Relaxed structures from a DFT study of N on O's site in SiO2 (P3221)

They can include metastable forms, forms that only their symmetry keeps from distorting, and reference structures, such as a clean host or a free molecule. Many lattices were held, and may come from another functional. Learned potentials proposed many of the starting structures, and made any amorphous part.

A supercell with the defect (1 N, 47 O and 24 Si atoms, charge +1, net moment 2 μB), relaxed in r2SCAN:
72
Lattice="0 -8.5203 -5.416 0 8.5203 -5.416 9.8384 0 -5.416" pbc="T T T"
O 8.141 0.603 -13.795
O 6.283 -1.172 -13.271
O 8.713 3.12 -13.256
Si 9.544 -4.156 -12.795
Si 7.194 -0.009 -12.633
Si 9.67 4.266 -12.64
O 8.696 -3.098 -11.975
O 6.243 1.136 -12.017
O 8.761 5.436 -12.007
O 3.276 -0.611 -11.489
O 8.139 -0.594 -11.451
O 5.674 3.64 -11.458
Si 3.793 -2.001 -10.848
Si 8.666 -1.962 -10.796
Si 6.215 2.251 -10.849
Si 8.685 6.551 -10.84
O 7.701 2.473 -10.255
O 7.701 -6.027 -10.207
O 5.248 -1.77 -10.202
O 2.801 2.463 -10.157
O 2.774 -2.486 -9.685
O 7.699 -2.488 -9.623
O 5.266 1.741 -9.642
O 0.292 1.772 -9.617
O 7.722 6.022 -9.647
Si 1.321 -2.198 -9.069
Si 8.673 1.971 -9.075
Si 8.64 -6.521 -8.993
Si 6.22 -2.261 -9.009
Si 3.824 1.973 -8.975
Si 6.24 6.239 -9.031
O 0.738 -3.593 -8.449
O 5.698 -3.649 -8.378
O 3.264 0.595 -8.364
O 8.162 0.615 -8.384
O 5.739 4.845 -8.392
O 3.805 -5.409 -7.853
O 1.378 -1.136 -7.86
O 6.266 -1.132 -7.854
O 8.681 3.138 -7.917
O 3.858 3.103 -7.833
Si 4.754 -4.264 -7.22
Si 2.318 -0.003 -7.193
Si 7.203 0.014 -7.22
Si 4.794 4.264 -7.215
O 3.8 -3.125 -6.59
O 1.372 1.148 -6.577
O 6.274 1.176 -6.599
O 3.843 5.414 -6.606
O 1.37 -7.444 -6.548
N 0.742 -4.985 -6.175
O 0.775 3.655 -6.063
O 3.237 -0.622 -6.021
O 8.132 -0.59 -6.043
O 5.722 3.676 -6.03
Si 3.771 -2.016 -5.411
Si 1.314 2.277 -5.422
Si 6.223 2.274 -5.414
Si 1.37 -6.423 -5.322
O 0.321 -1.779 -4.805
O 5.24 -1.796 -4.787
O 2.776 2.522 -4.791
O 0.316 6.828 -4.805
O 2.768 -2.541 -4.252
O 0.325 1.784 -4.231
O 5.235 1.772 -4.238
Si 1.307 -2.287 -3.622
Si 3.765 2.009 -3.621
O 0.75 -3.677 -3.016
O 3.217 0.621 -3
O 1.376 -1.18 -2.448
Si 2.334 -0.044 -1.834

A supercell with the defect (1 N, 47 O and 24 Si atoms, charge +1, net moment 2 μB), relaxed in HSE06:
72
Lattice="0 -8.5203 -5.416 0 8.5203 -5.416 9.8384 0 -5.416" pbc="T T T"
O 8.149 0.614 -13.783
O 6.293 -1.162 -13.284
O 8.72 3.13 -13.265
Si 9.538 -4.149 -12.807
Si 7.202 -0.01 -12.634
Si 9.677 4.266 -12.639
O 8.702 -3.111 -11.962
O 6.251 1.126 -12.011
O 8.772 5.427 -11.995
O 3.279 -0.623 -11.499
O 8.142 -0.607 -11.461
O 5.678 3.627 -11.469
Si 6.213 2.244 -10.852
Si 3.789 -2.007 -10.848
Si 8.659 -1.969 -10.795
Si 8.683 6.547 -10.841
O 7.69 -6.029 -10.194
O 5.232 -1.768 -10.188
O 7.69 2.471 -10.248
O 2.79 2.47 -10.143
O 2.759 -2.487 -9.699
O 5.254 1.741 -9.656
O 7.71 6.024 -9.659
O 7.683 -2.489 -9.633
O 0.28 1.775 -9.626
Si 1.317 -2.191 -9.071
Si 8.669 1.976 -9.078
Si 8.638 -6.516 -8.991
Si 6.214 -2.255 -9.007
Si 3.825 1.98 -8.975
Si 6.237 6.244 -9.032
O 0.74 -3.578 -8.439
O 5.695 -3.635 -8.366
O 3.27 0.607 -8.357
O 8.166 0.626 -8.378
O 5.747 4.856 -8.381
O 3.811 -5.402 -7.861
O 1.39 -1.125 -7.871
O 6.275 -1.123 -7.862
O 8.692 3.143 -7.927
O 3.872 3.111 -7.841
Si 4.757 -4.266 -7.219
Si 2.328 -0.003 -7.194
Si 7.211 0.015 -7.222
Si 4.805 4.264 -7.213
O 3.801 -3.141 -6.575
O 1.385 1.138 -6.568
O 6.285 1.168 -6.59
O 3.855 5.405 -6.597
O 1.383 -7.447 -6.541
N 0.746 -4.995 -6.184
O 8.139 -0.6 -6.055
O 0.78 3.641 -6.074
O 3.245 -0.636 -6.034
O 5.729 3.664 -6.037
Si 3.764 -2.025 -5.41
Si 1.312 2.27 -5.422
Si 6.222 2.268 -5.412
Si 1.373 -6.44 -5.312
O 0.304 -1.78 -4.792
O 5.225 -1.802 -4.776
O 2.764 2.523 -4.78
O 0.303 6.834 -4.795
O 2.75 -2.539 -4.262
O 0.313 1.783 -4.244
O 5.222 1.772 -4.249
Si 1.3 -2.28 -3.619
Si 3.761 2.013 -3.621
O 0.753 -3.665 -3.006
O 3.222 0.631 -2.991
O 1.382 -1.168 -2.456
Si 2.341 -0.042 -1.834

A supercell with the defect (1 N, 47 O and 24 Si atoms, charge +1, net moment 2 μB), relaxed in PBEsol:
72
Lattice="0 -8.5203 -5.416 0 8.5203 -5.416 9.8384 0 -5.416" pbc="T T T"
O 8.136 0.581 -13.816
O 6.268 -1.189 -13.249
O 8.692 3.106 -13.237
Si 9.558 -4.169 -12.776
Si 7.189 -0.011 -12.633
Si 9.659 4.267 -12.643
O 8.69 -3.084 -11.989
O 6.23 1.149 -12.032
O 8.742 5.451 -12.028
O 3.28 -0.585 -11.472
O 8.142 -0.572 -11.436
O 5.673 3.663 -11.44
Si 3.8 -1.992 -10.848
Si 8.677 -1.953 -10.795
Si 6.216 2.259 -10.848
Si 8.686 6.555 -10.838
O 7.718 2.483 -10.267
O 7.714 -6.016 -10.223
O 5.272 -1.761 -10.22
O 2.816 2.474 -10.179
O 2.796 -2.49 -9.667
O 7.724 -2.497 -9.607
O 5.281 1.734 -9.626
O 0.308 1.769 -9.598
O 7.737 6.008 -9.632
Si 1.327 -2.206 -9.065
Si 8.678 1.964 -9.074
Si 8.639 -6.526 -8.995
Si 6.229 -2.269 -9.01
Si 3.821 1.969 -8.979
Si 6.242 6.231 -9.03
O 0.744 -3.618 -8.464
O 5.701 -3.672 -8.397
O 3.258 0.574 -8.384
O 8.167 0.594 -8.394
O 5.731 4.822 -8.411
O 8.661 3.134 -7.907
O 3.793 -5.422 -7.835
O 1.359 -1.149 -7.839
O 6.252 -1.146 -7.838
O 3.833 3.092 -7.817
Si 4.75 -4.262 -7.221
Si 2.309 -0.001 -7.193
Si 7.196 0.013 -7.218
Si 4.781 4.264 -7.216
O 1.346 -7.444 -6.554
O 3.79 -3.105 -6.612
O 1.355 1.164 -6.596
O 6.257 1.189 -6.618
O 3.824 5.43 -6.625
N 0.734 -4.978 -6.168
O 3.233 -0.598 -6.003
O 8.128 -0.569 -6.021
O 0.771 3.679 -6.048
O 5.712 3.695 -6.013
Si 3.776 -2.007 -5.412
Si 1.318 2.288 -5.423
Si 6.223 2.28 -5.415
Si 1.363 -6.395 -5.333
O 0.344 -1.759 -4.817
O 5.259 -1.781 -4.801
O 2.794 2.538 -4.808
O 0.332 6.83 -4.818
O 2.789 -2.553 -4.238
O 0.344 1.777 -4.216
O 5.25 1.757 -4.223
Si 1.314 -2.297 -3.623
Si 3.766 2.004 -3.621
O 0.743 -3.701 -3.038
O 3.204 0.605 -3.019
O 1.366 -1.203 -2.423
Si 2.326 -0.046 -1.832

A supercell with the defect (1 N, 47 O and 24 Si atoms, charge +1, net moment 2 μB), relaxed in RPBE:
72
Lattice="0 -8.5203 -5.416 0 8.5203 -5.416 9.8384 0 -5.416" pbc="T T T"
O 8.134 0.565 -13.828
O 6.252 -1.195 -13.239
O 8.683 3.095 -13.225
Si 9.544 -4.166 -12.777
Si 7.18 -0.009 -12.633
Si 9.655 4.266 -12.643
O 8.665 -3.073 -12.005
O 6.216 1.16 -12.042
O 8.728 5.457 -12.039
O 3.271 -0.571 -11.46
O 8.141 -0.552 -11.425
O 5.675 3.682 -11.429
Si 3.8 -1.987 -10.845
Si 8.676 -1.947 -10.797
Si 6.22 2.267 -10.847
Si 8.689 6.558 -10.838
O 7.732 2.491 -10.275
O 7.735 -6.004 -10.234
O 5.282 -1.748 -10.229
O 2.831 2.486 -10.191
O 2.81 -2.5 -9.65
O 7.734 -2.503 -9.598
O 5.295 1.728 -9.615
O 0.326 1.752 -9.585
O 7.748 6 -9.622
Si 1.33 -2.214 -9.061
Si 8.684 1.956 -9.074
Si 8.646 -6.535 -8.995
Si 6.229 -2.273 -9.01
Si 3.824 1.963 -8.978
Si 6.242 6.227 -9.031
O 0.746 -3.637 -8.467
O 5.696 -3.687 -8.41
O 3.255 0.558 -8.399
O 8.17 0.574 -8.407
O 5.724 4.809 -8.423
O 8.651 3.121 -7.89
O 3.78 -5.434 -7.822
O 1.342 -1.157 -7.827
O 6.239 -1.155 -7.824
O 3.818 3.082 -7.804
Si 4.741 -4.263 -7.221
Si 2.301 0 -7.195
Si 7.194 0.012 -7.217
Si 4.773 4.264 -7.215
O 1.333 -7.425 -6.573
O 3.773 -3.098 -6.622
O 1.342 1.175 -6.608
O 6.25 1.198 -6.628
O 3.808 5.436 -6.631
N 0.732 -4.953 -6.146
O 3.233 -0.58 -5.994
O 8.131 -0.554 -6.009
O 0.776 3.699 -6.036
O 5.714 3.711 -6.004
Si 3.778 -2 -5.414
Si 1.325 2.295 -5.423
Si 6.232 2.287 -5.414
Si 1.37 -6.394 -5.331
O 0.356 -1.759 -4.835
O 5.271 -1.77 -4.814
O 2.812 2.545 -4.818
O 0.346 6.832 -4.827
O 2.802 -2.558 -4.227
O 0.361 1.771 -4.205
O 5.269 1.751 -4.212
Si 1.315 -2.301 -3.625
Si 3.774 1.996 -3.621
O 0.744 -3.716 -3.051
O 3.211 0.584 -3.032
O 1.346 -1.205 -2.418
Si 2.317 -0.044 -1.835
